Relaxed structures from a DFT study of Cu substituting for Al at the metastable form of the coincidence interface of Al-terminated θ-CuAl2(001) with N-terminated WC-type TaN(0001)

They can include metastable forms and reference structures, such as a clean host or a free molecule. Learned potentials proposed many of the starting structures, and made any amorphous part.

A periodic cell (Al69Cu36N60Ta45), relaxed in r2SCAN with the first 48 atoms held:
210
Lattice="6.0007 6.0007 0 -12.0015 6.0007 0 1.5466 -1.2578 23.6513" pbc="T T T"
Al -7.892 7.924 0.047
Al -6.105 5.568 0.12
Cu -2.652 1.959 0.206
Cu -4.352 3.866 0.343
Cu -5.018 10.538 0.312
Cu 1.978 3.51 0.372
Ta -8.828 6.54 19.531
Ta 0.406 1.334 19.592
Ta -2.414 2.139 19.618
Ta -5.202 2.934 19.637
Ta 2.379 3.336 19.554
Ta -8.042 3.743 19.617
Ta -0.398 4.147 19.63
Ta 4.409 5.306 19.619
Ta -6.038 5.78 19.596
Ta 1.585 6.112 19.632
Ta -4.007 7.711 19.58
Ta -6.847 8.548 19.637
Ta -4.772 10.523 19.595
Ta -3.206 4.921 19.688
Ta -1.187 6.921 19.667
N 3.502 2.132 20.94
N -4.922 4.561 20.943
N -5.625 7.399 20.919
N 1.612 0.13 20.959
N -1.195 0.928 21.035
N -3.982 1.686 20.997
N 0.813 2.938 20.982
N -1.954 3.702 20.976
N 5.672 4.163 21.024
N 2.797 4.888 21.023
N -7.68 5.395 20.961
N 0.007 5.747 20.972
N -2.795 6.582 20.977
N -3.623 9.255 21.001
N -0.79 8.56 21.191
Al 0.096 -0.261 22.008
Al -0.747 2.615 22.022
Al -6.528 4.344 21.976
Al 3.145 6.457 22.017
Al -2.45 8.074 22.05
Al -5.279 8.895 21.996
Al 3.174 0.556 22.096
Al 2.391 3.307 22.133
Cu -4.434 6.116 22.146
Al 0.831 8.003 22.429
Cu -2.296 4.646 22.769
Al 0.194 5.395 22.819
Cu -0.272 2.612 0.241
Cu 0.583 7.704 0.613
Cu 4.336 4.396 0.694
Cu -1.971 4.695 0.669
Cu -8.523 5.177 0.707
Cu -5.392 7.99 0.738
Al -10.368 6.838 1.017
Al 2.293 5.927 1.385
Al -3.91 6.052 1.708
Al -3.275 8.951 1.663
Al -1.067 0.711 1.765
Al 0.148 4.293 2.134
Al -1.295 6.964 2.059
Al -3.092 2.758 2.33
Al -5.924 3.819 2.259
Al -7.164 6.746 2.307
Al -8.896 8.757 2.413
Al -5.98 9.895 2.426
Cu 0.799 1.948 3.028
Cu -8.095 4.628 3.126
Cu -2.124 4.87 3.139
Cu 3.901 4.885 3.195
Cu 0.85 7.606 3.162
Cu -5.082 7.716 3.188
Al -9.245 6.735 4.253
Al -1.178 2.767 4.38
Al 5.91 5.81 4.407
Al -3.091 6.832 4.415
Al 2.9 6.808 4.445
Al -4.15 9.82 4.398
Al -4.223 3.802 4.497
Al -6.075 5.677 4.505
Al -1.174 8.688 4.491
Al 1.784 3.884 4.559
Al -0.108 5.74 4.566
Al -7.278 8.681 4.557
Cu -8.194 4.815 5.53
Cu -2.165 4.797 5.549
Cu 0.834 1.791 5.577
Cu -5.143 7.811 5.563
Cu 3.874 4.803 5.667
Cu 0.858 7.752 5.697
Al -1.196 0.866 6.725
Al -3.069 2.812 6.708
Al -4.211 5.729 6.703
Al -10.219 5.85 6.705
Al -0.156 3.715 6.811
Al -6.2 3.834 6.781
Al -1.23 6.802 6.831
Al -7.215 6.875 6.769
Al -3.143 8.805 6.771
Al -6.193 9.825 6.79
Al 2.81 2.785 6.874
Al 1.89 5.645 6.857
Cu -2.116 4.742 8.028
Cu -8.274 4.836 7.969
Cu -5.12 7.846 7.989
Al 1.005 7.791 8.273
Cu -4.372 4.09 8.714
Al 0.392 1.548 8.929
Cu -2.219 1.923 8.928
Al 4.162 5.244 8.888
Al -8.889 6.929 9.024
Al -4.989 10.674 8.963
Al -6.176 5.795 9.081
Al -3.359 6.535 9.104
Cu -6.777 3.232 9.201
Cu -7.046 8.771 9.159
Cu 2.348 3.327 9.281
Cu -0.213 3.997 9.311
Cu 1.759 5.838 9.336
Cu -0.895 6.604 9.327
Cu -3.275 9.002 9.306
Al -0.897 2.59 11.243
Al 3.976 3.733 11.238
Al -9.21 4.918 11.183
Al 5.944 5.782 11.213
Al 3.131 6.596 11.247
Al -7.22 6.957 11.238
Al -2.266 8.016 11.224
Al -5.194 8.942 11.176
Al 1.962 1.744 11.277
Al -6.339 4.137 11.339
Al 1.199 4.506 11.29
Al -1.558 5.241 11.258
Al 0.481 7.275 11.258
Al -4.418 6.055 11.364
N -1.22 0.938 12.308
N -7.631 5.321 12.304
N -10.415 6.122 12.315
N -5.596 7.356 12.291
N -8.403 8.122 12.336
N -3.602 9.327 12.342
N -6.402 10.137 12.303
N 0.796 2.911 12.364
N -1.95 3.747 12.397
N -4.862 4.577 12.421
N 2.814 4.911 12.359
N 0.011 5.71 12.396
N -2.782 6.512 12.357
N 1.976 7.666 12.395
N -0.779 8.505 12.352
Ta 0.383 1.329 13.804
Ta -2.427 2.145 13.772
Ta -5.188 2.926 13.786
Ta 2.4 3.322 13.816
Ta -8.012 3.723 13.801
Ta -0.399 4.123 13.833
Ta -3.205 4.91 13.788
Ta 4.392 5.334 13.802
Ta -6.02 5.74 13.814
Ta 1.6 6.118 13.831
Ta -8.814 6.524 13.793
Ta -1.198 6.92 13.831
Ta -4 7.736 13.8
Ta -6.802 8.537 13.793
Ta -4.81 10.531 13.787
N 1.586 0.127 15.229
N -1.217 0.935 15.239
N -4.01 1.734 15.247
N 3.596 2.13 15.231
N 0.791 2.924 15.249
N -2.014 3.732 15.249
N 5.593 4.133 15.233
N -4.811 4.534 15.242
N -7.617 5.326 15.238
N -5.607 7.34 15.239
N -3.608 9.331 15.235
N 2.8 4.93 15.25
N -0.011 5.735 15.273
N -2.809 6.526 15.252
N -0.804 8.532 15.251
Ta 0.387 1.327 16.694
Ta -2.41 2.131 16.708
Ta -5.208 2.931 16.716
Ta 2.393 3.331 16.693
Ta -8.002 3.723 16.704
Ta -0.411 4.131 16.72
Ta -3.208 4.928 16.724
Ta 4.396 5.332 16.704
Ta -6.006 5.73 16.702
Ta 1.594 6.133 16.72
Ta -8.809 6.526 16.679
Ta -1.205 6.93 16.729
Ta -4.003 7.723 16.7
Ta -6.805 8.532 16.697
Ta -4.807 10.526 16.693
N 1.58 0.132 18.108
N -1.211 0.93 18.13
N 3.589 2.139 18.105
N 0.786 2.929 18.119
N 5.593 4.133 18.134
N 2.8 4.937 18.132
N -7.615 5.332 18.118
N -5.624 7.346 18.119
N -3.606 9.329 18.123
N -4.013 1.738 18.152
N -2.018 3.736 18.159
N -4.812 4.536 18.158
N -0.011 5.739 18.157
N -2.8 6.516 18.159
N -0.807 8.538 18.155

A periodic cell (Al69Cu36N60Ta45), relaxed in r2SCAN with the first 48 atoms held:
210
Lattice="6.0007 6.0007 0 -12.0015 6.0007 0 1.5466 -1.2578 23.6513" pbc="T T T"
Al -7.892 7.924 0.047
Al -6.105 5.568 0.12
Cu -2.652 1.959 0.206
Cu -4.352 3.866 0.343
Cu -5.018 10.538 0.312
Cu 1.978 3.51 0.372
Ta -8.828 6.54 19.531
Ta 0.406 1.334 19.592
Ta -2.414 2.139 19.618
Ta -5.202 2.934 19.637
Ta 2.379 3.336 19.554
Ta -8.042 3.743 19.617
Ta -0.398 4.147 19.63
Ta 4.409 5.306 19.619
Ta -6.038 5.78 19.596
Ta 1.585 6.112 19.632
Ta -4.007 7.711 19.58
Ta -6.847 8.548 19.637
Ta -4.772 10.523 19.595
Ta -3.206 4.921 19.688
Ta -1.187 6.921 19.667
N 3.502 2.132 20.94
N -4.922 4.561 20.943
N -5.625 7.399 20.919
N 1.612 0.13 20.959
N -1.195 0.928 21.035
N -3.982 1.686 20.997
N 0.813 2.938 20.982
N -1.954 3.702 20.976
N 5.672 4.163 21.024
N 2.797 4.888 21.023
N -7.68 5.395 20.961
N 0.007 5.747 20.972
N -2.795 6.582 20.977
N -3.623 9.255 21.001
N -0.79 8.56 21.191
Al 0.096 -0.261 22.008
Al -0.747 2.615 22.022
Al -6.528 4.344 21.976
Al 3.145 6.457 22.017
Al -2.45 8.074 22.05
Al -5.279 8.895 21.996
Al 3.174 0.556 22.096
Al 2.391 3.307 22.133
Cu -4.434 6.116 22.146
Al 0.831 8.003 22.429
Cu -2.296 4.646 22.769
Al 0.194 5.395 22.819
Cu -0.273 2.607 0.233
Cu 0.588 7.7 0.613
Cu 4.346 4.389 0.703
Cu -1.968 4.691 0.669
Cu -8.524 5.17 0.707
Cu -5.393 7.988 0.744
Al -10.371 6.836 1.013
Al 2.3 5.922 1.396
Al -3.911 6.045 1.713
Al -3.271 8.942 1.668
Al -1.065 0.715 1.782
Al 0.15 4.277 2.133
Al -1.292 6.957 2.06
Al -3.092 2.752 2.327
Al -5.933 3.807 2.254
Al -7.167 6.737 2.311
Al -8.886 8.744 2.419
Al -5.951 9.906 2.433
Cu 0.812 1.93 3.04
Cu -8.097 4.62 3.133
Cu -2.12 4.86 3.138
Cu 3.918 4.873 3.197
Cu 0.854 7.597 3.162
Cu -5.083 7.709 3.194
Al -9.229 6.723 4.29
Al -1.173 2.751 4.373
Al 5.934 5.763 4.445
Al -3.093 6.816 4.417
Al 2.904 6.788 4.432
Al -4.137 9.795 4.425
Al -4.221 3.791 4.487
Al 1.778 3.881 4.548
Al -6.068 5.665 4.507
Al -1.173 8.676 4.492
Al -0.106 5.728 4.561
Al -7.223 8.679 4.563
Cu -8.182 4.793 5.538
Cu -2.156 4.78 5.543
Cu 0.829 1.759 5.578
Cu -5.125 7.788 5.579
Cu 3.895 4.774 5.663
Cu 0.863 7.732 5.692
Al -1.231 0.871 6.695
Al 2.893 2.64 6.698
Al -3.083 2.817 6.7
Al -4.203 5.705 6.714
Al -0.143 3.682 6.821
Al -6.192 3.812 6.789
Al -10.235 5.798 6.775
Al -7.172 6.818 6.792
Al -1.221 6.785 6.828
Al -3.144 8.778 6.796
Al 1.93 5.622 6.868
Al -6.169 9.826 6.907
Cu -2.117 4.736 8.016
Cu -8.25 4.797 7.974
Cu -5.138 7.803 8.006
Al 0.991 7.786 8.255
Cu -4.351 4.065 8.75
Cu -2.268 1.952 8.925
Al 0.317 1.428 8.96
Al 4.337 5.332 8.956
Al -8.928 6.852 9.028
Al 2.245 3.465 9.094
Al -6.166 5.754 9.091
Al -3.323 6.563 9.096
Cu -5.026 10.811 9.053
Cu -7.076 8.76 9.168
Cu -0.813 9.182 9.216
Cu -0.252 3.949 9.322
Cu -0.859 6.552 9.322
Cu -3.374 9.042 9.315
Cu 1.829 5.891 9.351
Al -5.209 8.959 11.132
Al -9.23 4.913 11.157
Al 5.965 5.765 11.221
Al -7.227 6.965 11.222
Al -2.284 8.038 11.217
Al 1.961 1.746 11.279
Al -0.887 2.586 11.257
Al 3.984 3.737 11.255
Al -6.349 4.144 11.336
Al 1.172 4.541 11.314
Al -1.577 5.244 11.262
Al 3.142 6.593 11.269
Al 0.48 7.297 11.255
Al -4.428 6.063 11.352
N 1.587 0.126 12.316
N -1.217 0.939 12.314
N 3.591 2.128 12.337
N -7.64 5.326 12.295
N -2.785 6.516 12.35
N -5.601 7.363 12.281
N -3.602 9.327 12.337
N -6.402 10.138 12.308
N 0.798 2.918 12.365
N -1.95 3.747 12.401
N -4.865 4.581 12.417
N 2.811 4.911 12.363
N 0.006 5.718 12.397
N 1.977 7.669 12.398
N -0.783 8.507 12.351
Ta 0.383 1.331 13.807
Ta -2.428 2.149 13.776
Ta -5.19 2.93 13.785
Ta 2.399 3.325 13.82
Ta -8.014 3.726 13.796
Ta -0.402 4.127 13.836
Ta -3.209 4.914 13.786
Ta 4.392 5.336 13.806
Ta -6.023 5.744 13.808
Ta 1.598 6.122 13.835
Ta -8.816 6.526 13.79
Ta -1.201 6.924 13.829
Ta -4.004 7.738 13.793
Ta -6.803 8.538 13.79
Ta -4.808 10.53 13.784
N 1.586 0.128 15.229
N -1.218 0.937 15.241
N -4.012 1.737 15.249
N 3.595 2.131 15.231
N 5.593 4.134 15.233
N -4.813 4.536 15.24
N -7.618 5.328 15.235
N -5.608 7.342 15.236
N -0.805 8.535 15.249
N -3.609 9.333 15.233
N 0.79 2.927 15.252
N -2.016 3.735 15.25
N 2.799 4.932 15.253
N -0.014 5.738 15.274
N -2.811 6.528 15.25
Ta 0.387 1.329 16.695
Ta -2.411 2.133 16.709
Ta -5.209 2.933 16.716
Ta 2.393 3.332 16.694
Ta -8.003 3.725 16.702
Ta -0.412 4.133 16.721
Ta -3.21 4.93 16.723
Ta 4.396 5.333 16.705
Ta -6.007 5.731 16.7
Ta 1.593 6.135 16.722
Ta -8.809 6.527 16.677
Ta -1.207 6.932 16.729
Ta -4.005 7.725 16.698
Ta -6.806 8.533 16.696
Ta -4.807 10.527 16.692
N 1.58 0.133 18.108
N -1.212 0.931 18.131
N 3.589 2.139 18.105
N 0.785 2.929 18.12
N 5.593 4.133 18.134
N 2.8 4.938 18.133
N -7.615 5.332 18.117
N -5.625 7.347 18.118
N -3.606 9.329 18.122
N -4.013 1.74 18.153
N -2.018 3.737 18.159
N -4.813 4.537 18.158
N -0.011 5.74 18.157
N -2.801 6.517 18.159
N -0.808 8.539 18.155

A periodic cell (Al69Cu36N60Ta45), relaxed in r2SCAN with the first 48 atoms held:
210
Lattice="6.0007 6.0007 0 -12.0015 6.0007 0 1.5466 -1.2578 23.6513" pbc="T T T"
Al -7.892 7.924 0.047
Al -6.105 5.568 0.12
Cu -2.652 1.959 0.206
Cu -4.352 3.866 0.343
Cu -5.018 10.538 0.312
Cu 1.978 3.51 0.372
Ta -8.828 6.54 19.531
Ta 0.406 1.334 19.592
Ta -2.414 2.139 19.618
Ta -5.202 2.934 19.637
Ta 2.379 3.336 19.554
Ta -8.042 3.743 19.617
Ta -0.398 4.147 19.63
Ta 4.409 5.306 19.619
Ta -6.038 5.78 19.596
Ta 1.585 6.112 19.632
Ta -4.007 7.711 19.58
Ta -6.847 8.548 19.637
Ta -4.772 10.523 19.595
Ta -3.206 4.921 19.688
Ta -1.187 6.921 19.667
N 3.502 2.132 20.94
N -4.922 4.561 20.943
N -5.625 7.399 20.919
N 1.612 0.13 20.959
N -1.195 0.928 21.035
N -3.982 1.686 20.997
N 0.813 2.938 20.982
N -1.954 3.702 20.976
N 5.672 4.163 21.024
N 2.797 4.888 21.023
N -7.68 5.395 20.961
N 0.007 5.747 20.972
N -2.795 6.582 20.977
N -3.623 9.255 21.001
N -0.79 8.56 21.191
Al 0.096 -0.261 22.008
Al -0.747 2.615 22.022
Al -6.528 4.344 21.976
Al 3.145 6.457 22.017
Al -2.45 8.074 22.05
Al -5.279 8.895 21.996
Al 3.174 0.556 22.096
Al 2.391 3.307 22.133
Cu -4.434 6.116 22.146
Al 0.831 8.003 22.429
Cu -2.296 4.646 22.769
Al 0.194 5.395 22.819
Cu -0.27 2.609 0.244
Cu 0.577 7.706 0.611
Cu 4.336 4.388 0.692
Cu -1.975 4.695 0.666
Cu -8.522 5.161 0.708
Cu -5.397 7.985 0.746
Al -10.364 6.833 1.003
Al 2.29 5.929 1.377
Al -3.914 6.055 1.71
Al -3.283 8.943 1.672
Al -1.069 0.703 1.753
Al 0.139 4.305 2.122
Al -1.302 6.964 2.058
Al -3.1 2.752 2.329
Al -5.94 3.823 2.258
Al -7.17 6.73 2.311
Al -8.892 8.741 2.411
Al -5.975 9.891 2.427
Cu 0.793 1.949 3.002
Cu -8.109 4.62 3.138
Cu -2.137 4.869 3.134
Cu 3.898 4.878 3.177
Cu 0.838 7.615 3.16
Cu -5.094 7.708 3.202
Al -9.262 6.711 4.242
Al -1.187 2.761 4.361
Al 5.912 5.79 4.4
Al -3.102 6.825 4.42
Al 2.89 6.799 4.428
Al -4.158 9.811 4.418
Al -4.237 3.804 4.491
Al 1.761 3.898 4.522
Al -6.096 5.678 4.535
Al -1.184 8.687 4.501
Al -0.122 5.743 4.556
Al -7.258 8.652 4.554
Cu 0.813 1.78 5.536
Cu -2.167 4.786 5.541
Cu -8.204 4.808 5.553
Cu 3.874 4.784 5.632
Cu -5.148 7.799 5.587
Cu 0.851 7.741 5.69
Al -1.206 0.85 6.7
Al 2.858 2.658 6.694
Al -3.071 2.795 6.685
Al -4.212 5.716 6.704
Al -0.15 3.682 6.809
Al -6.216 3.828 6.797
Al -10.176 5.907 6.754
Al -1.239 6.791 6.828
Al -3.153 8.8 6.781
Al -6.208 9.828 6.814
Al 1.923 5.617 6.864
Al -7.221 6.836 6.851
Cu -2.113 4.719 8.01
Cu -8.281 4.805 8.021
Cu -5.129 7.838 8.016
Al 0.996 7.776 8.24
Cu -4.368 4.068 8.704
Cu -2.238 1.966 8.925
Al 0.354 1.449 8.956
Al 4.303 5.345 8.97
Al -4.906 10.662 8.962
Al 2.295 3.427 9.109
Al -6.185 5.774 9.1
Al -3.352 6.494 9.109
Cu -9.038 6.866 9.103
Cu -6.758 3.198 9.223
Cu -7.072 8.769 9.172
Cu -0.231 3.965 9.313
Cu 1.812 5.875 9.347
Cu -0.882 6.575 9.322
Cu -3.254 8.942 9.302
Al 1.983 1.732 11.25
Al -9.201 4.917 11.156
Al 5.954 5.774 11.233
Al -7.24 6.978 11.191
Al -2.269 8.018 11.237
Al -5.2 8.94 11.169
Al -0.884 2.588 11.252
Al 3.995 3.743 11.26
Al -6.343 4.147 11.345
Al 1.187 4.531 11.312
Al -1.571 5.243 11.262
Al 3.141 6.599 11.266
Al 0.485 7.292 11.251
Al -4.431 6.063 11.364
N -1.217 0.943 12.318
N -7.634 5.329 12.293
N -10.41 6.122 12.307
N -5.602 7.359 12.293
N -8.405 8.129 12.334
N -3.599 9.328 12.334
N -6.395 10.14 12.317
N 0.805 2.912 12.355
N -1.947 3.747 12.399
N -4.862 4.58 12.422
N 2.815 4.914 12.365
N 0.01 5.717 12.396
N -2.784 6.513 12.359
N 1.978 7.67 12.398
N -0.778 8.508 12.355
Ta 0.387 1.332 13.803
Ta -2.425 2.15 13.776
Ta -5.187 2.93 13.787
Ta 2.401 3.324 13.817
Ta -8.012 3.727 13.798
Ta -0.398 4.126 13.834
Ta -3.205 4.913 13.789
Ta 4.395 5.337 13.808
Ta -6.022 5.745 13.81
Ta 1.601 6.122 13.835
Ta -8.813 6.526 13.787
Ta -1.197 6.923 13.832
Ta -4.001 7.738 13.799
Ta -6.8 8.537 13.792
Ta -4.805 10.532 13.787
N 1.589 0.129 15.228
N -1.215 0.938 15.241
N -4.009 1.736 15.249
N 3.597 2.131 15.229
N 0.792 2.926 15.249
N 5.595 4.135 15.234
N -4.811 4.536 15.242
N -7.617 5.328 15.235
N -5.607 7.342 15.238
N -3.607 9.333 15.235
N -2.013 3.735 15.25
N 2.801 4.932 15.253
N -0.011 5.737 15.274
N -2.808 6.528 15.253
N -0.804 8.535 15.251
Ta 0.388 1.329 16.694
Ta -2.409 2.133 16.709
Ta -5.208 2.933 16.717
Ta 2.394 3.332 16.693
Ta -8.002 3.725 16.703
Ta -0.41 4.132 16.721
Ta -3.208 4.93 16.724
Ta 4.398 5.333 16.705
Ta -6.006 5.731 16.701
Ta 1.595 6.135 16.722
Ta -8.808 6.528 16.677
Ta -1.205 6.932 16.73
Ta -4.003 7.725 16.7
Ta -6.805 8.533 16.697
Ta -4.806 10.528 16.692
N 1.58 0.133 18.107
N -1.211 0.931 18.131
N 3.589 2.139 18.105
N 0.786 2.929 18.12
N 5.594 4.133 18.134
N 2.801 4.938 18.132
N -7.615 5.333 18.118
N -5.624 7.347 18.119
N -3.605 9.33 18.123
N -4.012 1.739 18.153
N -2.017 3.736 18.159
N -4.812 4.537 18.158
N -0.01 5.74 18.157
N -2.8 6.517 18.159
N -0.807 8.539 18.155

A periodic cell (Al69Cu36N60Ta45), relaxed in r2SCAN with the first 48 atoms held:
210
Lattice="6.0007 6.0007 0 -12.0015 6.0007 0 1.5466 -1.2578 23.6513" pbc="T T T"
Al -7.892 7.924 0.047
Al -6.105 5.568 0.12
Cu -2.652 1.959 0.206
Cu -4.352 3.866 0.343
Cu -5.018 10.538 0.312
Cu 1.978 3.51 0.372
Ta -8.828 6.54 19.531
Ta 0.406 1.334 19.592
Ta -2.414 2.139 19.618
Ta -5.202 2.934 19.637
Ta 2.379 3.336 19.554
Ta -8.042 3.743 19.617
Ta -0.398 4.147 19.63
Ta 4.409 5.306 19.619
Ta -6.038 5.78 19.596
Ta 1.585 6.112 19.632
Ta -4.007 7.711 19.58
Ta -6.847 8.548 19.637
Ta -4.772 10.523 19.595
Ta -3.206 4.921 19.688
Ta -1.187 6.921 19.667
N 3.502 2.132 20.94
N -4.922 4.561 20.943
N -5.625 7.399 20.919
N 1.612 0.13 20.959
N -1.195 0.928 21.035
N -3.982 1.686 20.997
N 0.813 2.938 20.982
N -1.954 3.702 20.976
N 5.672 4.163 21.024
N 2.797 4.888 21.023
N -7.68 5.395 20.961
N 0.007 5.747 20.972
N -2.795 6.582 20.977
N -3.623 9.255 21.001
N -0.79 8.56 21.191
Al 0.096 -0.261 22.008
Al -0.747 2.615 22.022
Al -6.528 4.344 21.976
Al 3.145 6.457 22.017
Al -2.45 8.074 22.05
Al -5.279 8.895 21.996
Al 3.174 0.556 22.096
Al 2.391 3.307 22.133
Cu -4.434 6.116 22.146
Al 0.831 8.003 22.429
Cu -2.296 4.646 22.769
Al 0.194 5.395 22.819
Cu -0.269 2.612 0.244
Cu 0.593 7.699 0.613
Cu 4.344 4.389 0.693
Cu -1.968 4.693 0.665
Cu -8.519 5.172 0.705
Cu -5.379 7.986 0.732
Al -10.356 6.837 0.999
Al 2.309 5.93 1.393
Al -1.049 0.697 1.739
Al -3.903 6.046 1.708
Al -3.263 8.945 1.657
Al 0.154 4.311 2.12
Al -1.285 6.968 2.062
Al -3.076 2.756 2.329
Al -5.904 3.809 2.264
Al -7.147 6.743 2.301
Al -8.874 8.757 2.404
Al -5.958 9.895 2.422
Cu 0.812 1.961 2.991
Cu -8.076 4.617 3.12
Cu -2.109 4.869 3.133
Cu 3.921 4.885 3.186
Cu 0.873 7.594 3.161
Cu -5.066 7.713 3.185
Al -9.224 6.72 4.216
Al -1.154 2.769 4.372
Al 5.925 5.809 4.396
Al -3.076 6.823 4.411
Al 2.934 6.812 4.447
Al -4.133 9.809 4.398
Al -4.202 3.79 4.497
Al 1.795 3.914 4.521
Al -6.049 5.668 4.497
Al -7.222 8.664 4.53
Al -1.153 8.678 4.491
Al -0.098 5.738 4.566
Cu 0.867 1.792 5.52
Cu -8.172 4.802 5.522
Cu -2.143 4.785 5.539
Cu 3.906 4.807 5.647
Cu -5.109 7.796 5.569
Cu 0.884 7.736 5.697
Al 2.911 2.676 6.684
Al -3.02 2.779 6.686
Al -4.191 5.718 6.705
Al -10.2 5.838 6.662
Al -1.07 0.856 6.792
Al -0.131 3.654 6.843
Al -6.18 3.822 6.784
Al -7.154 6.834 6.78
Al -1.214 6.8 6.827
Al -3.126 8.788 6.779
Al -6.194 9.812 6.794
Al 1.95 5.629 6.873
Cu -2.107 4.749 7.996
Cu -8.256 4.822 7.958
Cu -5.124 7.854 8.009
Al 1.022 7.793 8.251
Cu -4.331 4.071 8.724
Cu -2.174 2.041 8.933
Al -4.971 10.715 8.948
Al 4.269 5.399 8.989
Al -8.949 6.88 9.008
Al 2.157 3.434 9.072
Al -6.151 5.766 9.085
Al -3.339 6.543 9.1
Cu 0.32 1.275 9.195
Cu -6.761 3.211 9.205
Cu -7.083 8.817 9.15
Cu -0.276 3.981 9.337
Cu -0.872 6.586 9.324
Cu -3.282 9.021 9.318
Cu 1.786 5.878 9.36
Al -0.897 2.587 11.239
Al 3.975 3.743 11.239
Al -9.209 4.907 11.198
Al 5.937 5.766 11.248
Al -7.231 6.965 11.211
Al -2.262 8.016 11.219
Al -5.198 8.941 11.168
Al 1.955 1.737 11.263
Al -6.345 4.142 11.339
Al 1.166 4.538 11.323
Al -1.574 5.243 11.263
Al 3.13 6.596 11.272
Al 0.48 7.298 11.256
Al -4.426 6.06 11.359
N -1.224 0.942 12.32
N 3.588 2.127 12.328
N -7.634 5.326 12.303
N -10.418 6.122 12.313
N -5.604 7.359 12.287
N -3.608 9.327 12.349
N -6.405 10.135 12.312
N 0.795 2.913 12.355
N -1.952 3.747 12.405
N -4.866 4.581 12.421
N 2.806 4.908 12.363
N 0.003 5.721 12.403
N -2.786 6.515 12.356
N 1.974 7.671 12.402
N -0.783 8.508 12.357
Ta 0.38 1.331 13.805
Ta -2.429 2.149 13.778
Ta -5.191 2.93 13.789
Ta 2.396 3.323 13.817
Ta -8.015 3.725 13.802
Ta -0.404 4.125 13.837
Ta -3.209 4.913 13.789
Ta 4.388 5.335 13.808
Ta -6.024 5.744 13.812
Ta 1.596 6.122 13.838
Ta -8.817 6.527 13.791
Ta -1.201 6.923 13.834
Ta -4.004 7.737 13.799
Ta -6.807 8.538 13.79
Ta -4.812 10.531 13.791
N 1.584 0.129 15.23
N -1.219 0.937 15.242
N 3.593 2.131 15.23
N 5.59 4.133 15.235
N -4.814 4.536 15.243
N -7.619 5.328 15.237
N -5.61 7.342 15.238
N -3.611 9.332 15.236
N -4.013 1.736 15.25
N 0.788 2.925 15.25
N -2.017 3.734 15.251
N 2.797 4.931 15.253
N -0.015 5.737 15.276
N -2.812 6.528 15.253
N -0.807 8.535 15.252
Ta 0.386 1.328 16.695
Ta -2.411 2.132 16.71
Ta -5.21 2.933 16.718
Ta 2.392 3.331 16.694
Ta -8.004 3.725 16.704
Ta -0.413 4.132 16.722
Ta -3.211 4.93 16.724
Ta 4.395 5.333 16.706
Ta -6.008 5.731 16.701
Ta 1.592 6.135 16.723
Ta -8.81 6.527 16.678
Ta -1.207 6.931 16.73
Ta -4.005 7.724 16.7
Ta -6.807 8.533 16.697
Ta -4.809 10.527 16.694
N 1.579 0.133 18.108
N -1.212 0.93 18.131
N 3.588 2.139 18.105
N 0.785 2.929 18.12
N 5.592 4.133 18.135
N 2.799 4.937 18.133
N -7.616 5.333 18.118
N -5.625 7.347 18.119
N -3.607 9.329 18.123
N -4.014 1.739 18.154
N -2.019 3.736 18.16
N -4.814 4.537 18.159
N -0.012 5.74 18.158
N -2.802 6.517 18.159
N -0.808 8.539 18.156
